Relaxed structures: Fd-3m MgSc2S4(110) on I-42d CuAlSe2(110)

1 cell of MgSc2S4(110) on 2 of CuAlSe2(110), with [1-10] along [1-10]; the film is strained by +4.9% and +3.6% in the plane and −2.9% along its normal. The learned potential PET-MAD placed the film on the substrate, for up to three pairs of terminations. DFT then relaxed up to 6 Å on each side of the interface, with the rest of the substrate held and the rest of the film rigid, and the same atoms of each slab alone.

The interface (24 Al, 24 Cu, 10 Mg, 40 S, 20 Sc and 48 Se atoms), relaxed in r2SCAN+rVV10:
166
Lattice="4.59 6.4109 0 -8.9543 6.4109 0 0 0 56" pbc="T T F"
Se -3.34 2.434 6.856
Se -5.522 8.845 6.856
Se -7.859 5.699 7.251
Se -1.087 5.699 7.251
Cu -1.486 3.404 7.862
Al -5.881 6.84 7.896
Al 0.891 6.84 7.896
Cu -3.668 9.815 7.862
Cu -6.414 9.324 8.998
Cu 0.358 9.324 8.998
Se -4.434 5.476 9.188
Se 2.338 5.476 9.188
Al -2.228 6.397 9.203
Al 4.544 6.397 9.203
Se 0.108 2.388 9.259
Se -2.075 8.799 9.259
Cu -5.559 6.386 11.111
Cu 1.213 6.386 11.111
Se -3.317 2.397 11.193
Al -1.056 3.22 11.169
Se -1.074 5.612 11.184
Se -5.499 8.808 11.193
Al -3.239 9.631 11.169
Se -3.256 12.023 11.184
Cu 0 0 13.148
Se 0.033 2.411 13.139
Al -4.477 3.205 13.148
Al 2.295 3.205 13.148
Cu -2.182 6.411 13.148
Se -2.149 8.822 13.139
Se -4.454 5.603 13.155
Se 2.318 5.603 13.155
Cu -1.091 3.205 15.119
Se -7.83 5.616 15.127
Se -1.058 5.616 15.127
Al -5.568 6.411 15.119
Al 1.204 6.411 15.119
Se -5.545 8.809 15.111
Se 1.227 8.809 15.111
Cu -3.273 9.616 15.119
Al 0 0 17.09
Se 0.023 2.397 17.098
Cu -4.477 3.206 17.09
Cu 2.295 3.205 17.09
Se -4.444 5.616 17.082
Se 2.328 5.616 17.082
Al -2.182 6.411 17.09
Se -2.159 8.809 17.098
Se -3.353 2.411 19.069
Al -1.091 3.205 19.061
Se -1.068 5.603 19.053
Cu -5.568 6.411 19.061
Cu 1.204 6.411 19.061
Se -5.535 8.822 19.069
Al -3.273 9.616 19.061
Se -3.25 12.014 19.053
Cu 0 0 21.032
Se 0.033 2.411 21.024
Al -4.477 3.206 21.032
Al 2.295 3.205 21.032
Se -4.454 5.603 21.04
Se 2.318 5.603 21.04
Cu -2.182 6.411 21.032
Se -2.149 8.822 21.024
Cu -1.091 3.205 23.003
Se -7.83 5.616 23.011
Se -1.058 5.616 23.011
Al -5.568 6.411 23.003
Al 1.204 6.411 23.003
Se -5.545 8.809 22.995
Se 1.227 8.809 22.995
Cu -3.273 9.616 23.003
Se 2.352 5.587 24.947
Se 0.038 2.407 24.957
Se -4.435 5.607 24.962
Al -8.938 6.422 24.982
Al -2.177 6.429 24.972
Se -2.165 8.832 24.988
Cu -6.63 9.577 25.039
Cu 0.115 9.607 24.988
Al -1.113 3.144 26.942
Se -1.054 5.575 26.915
Se 1.277 8.622 26.862
Se -7.87 5.669 26.988
Cu -5.57 6.343 26.95
Se -5.493 8.782 27.008
Al -3.269 9.691 26.952
Cu 1.366 6.117 27.108
Al 1.935 3.752 28.212
Cu -2.523 6.605 28.467
Al -4.315 3.118 28.795
Se 0.016 2.552 28.924
Se -4.537 5.515 28.927
Se -2.132 8.912 28.91
Cu -0.059 0.088 29
Se 2.276 5.752 29.255
S 0.617 9.081 30.932
Sc -5.902 4.429 30.978
S -7.98 5.914 30.991
Mg -2.356 1.9 32.599
S -0.026 2.717 32.652
S -4.948 6.017 32.707
S -2.555 9.418 32.714
S 2.224 5.854 32.755
Sc -7.177 7.471 32.843
Sc -4.612 11.055 32.85
Mg -2.767 7.032 33.076
S -5.857 9.225 34.23
Sc 0.936 4.366 34.287
Sc -5.788 4.324 34.535
S -1.228 5.911 34.521
S -3.701 2.837 34.565
S -7.964 5.903 34.598
S -0.266 2.979 36.276
Sc -2.451 4.36 36.291
S -4.663 5.825 36.297
S 1.853 5.94 36.296
Sc -0.151 7.564 36.294
Mg -4.681 8.379 36.278
S -2.255 9.185 36.297
Mg -0.434 0.49 36.38
S -3.733 2.855 38.016
S -1.247 5.918 38.012
Sc -5.878 4.386 38.11
Sc 0.892 4.385 38.106
S -8.018 5.917 38.203
S -5.916 9.267 38.2
Mg -2.474 1.943 39.934
S -0.086 2.802 39.934
S 2.079 5.811 39.934
S -4.892 5.966 39.934
Mg -2.505 6.826 39.935
Sc -6.965 7.594 39.935
S -2.475 9.372 39.934
Sc -4.676 10.798 39.934
S -8.019 5.918 41.664
S -5.915 9.266 41.668
Sc -5.88 4.385 41.758
Sc 0.894 4.386 41.762
S -3.734 2.857 41.852
S -1.246 5.917 41.855
Mg -0.323 0.415 43.588
S -0.293 2.961 43.586
Sc -2.494 4.387 43.587
S -4.693 5.811 43.586
S 1.88 5.966 43.586
Sc -0.192 7.594 43.587
Mg -4.656 8.354 43.587
S -2.268 9.213 43.586
S -3.723 2.842 45.317
Sc -5.789 4.316 45.334
S -1.215 5.901 45.328
S -7.939 5.863 45.354
Sc 0.938 4.354 45.581
S -5.858 9.219 45.671
Mg -2.744 6.988 46.758
Sc -7.203 7.471 47.101
Sc -4.637 11.057 47.101
S -0.082 2.676 47.203
S 2.195 5.859 47.207
S -4.918 6.043 47.178
S -2.55 9.354 47.18
Mg -2.494 1.96 47.449
Sc -5.756 4.296 48.744
S -7.859 5.803 48.903
S -3.895 2.969 49.154

The strained slab of Fd-3m MgSc2S4(110) alone (10 Mg, 40 S and 20 Sc atoms), relaxed in r2SCAN+rVV10:
70
Lattice="4.59 6.4109 0 -8.9543 6.4109 0 0 0 32" pbc="T T F"
S -3.921 2.985 6.78
S -7.887 5.823 7.054
Sc -5.771 4.307 7.223
Mg -2.516 1.978 8.489
S -0.093 2.685 8.706
S 2.185 5.867 8.706
S -4.941 6.043 8.803
S -2.556 9.375 8.804
Sc -7.226 7.453 8.855
Sc -4.627 11.085 8.855
Mg -2.776 7.012 9.236
S -5.87 9.228 10.236
Sc 0.932 4.358 10.279
S -3.72 2.842 10.631
S -7.989 5.897 10.643
S -1.208 5.893 10.602
Sc -5.802 4.332 10.654
S -0.253 2.978 12.331
S 1.858 5.926 12.332
Mg -4.714 8.402 12.31
Mg -0.438 0.491 12.428
Sc -2.437 4.339 12.351
S -4.659 5.836 12.367
Sc -0.132 7.556 12.354
S -2.266 9.176 12.368
S -3.729 2.853 14.077
S -1.243 5.916 14.072
Sc -5.875 4.384 14.171
Sc 0.896 4.383 14.167
S -8.014 5.915 14.264
S -5.912 9.266 14.261
Mg -2.471 1.942 15.995
S -0.082 2.8 15.995
S 2.083 5.81 15.995
S -4.889 5.965 15.995
Mg -2.501 6.824 15.996
Sc -6.961 7.592 15.996
S -2.471 9.37 15.995
Sc -4.673 10.797 15.995
S -8.015 5.916 17.725
S -5.911 9.264 17.729
Sc -5.876 4.383 17.819
Sc 0.897 4.384 17.823
S -3.73 2.855 17.913
S -1.242 5.915 17.916
Mg -0.319 0.413 19.649
S -0.289 2.959 19.647
Sc -2.491 4.386 19.648
S -4.69 5.81 19.647
S 1.883 5.965 19.647
Sc -0.189 7.592 19.648
Mg -4.653 8.352 19.648
S -2.264 9.211 19.647
S -3.719 2.84 21.378
Sc -5.785 4.315 21.395
S -7.936 5.862 21.415
S -1.211 5.899 21.389
Sc 0.942 4.352 21.642
S -5.855 9.217 21.733
Mg -2.74 6.986 22.819
S -4.915 6.041 23.239
Sc -7.199 7.47 23.162
S -2.547 9.352 23.241
Sc -4.634 11.056 23.162
S -0.079 2.674 23.264
S 2.198 5.857 23.268
Mg -2.49 1.959 23.51
Sc -5.752 4.295 24.805
S -7.856 5.801 24.964
S -3.892 2.968 25.215
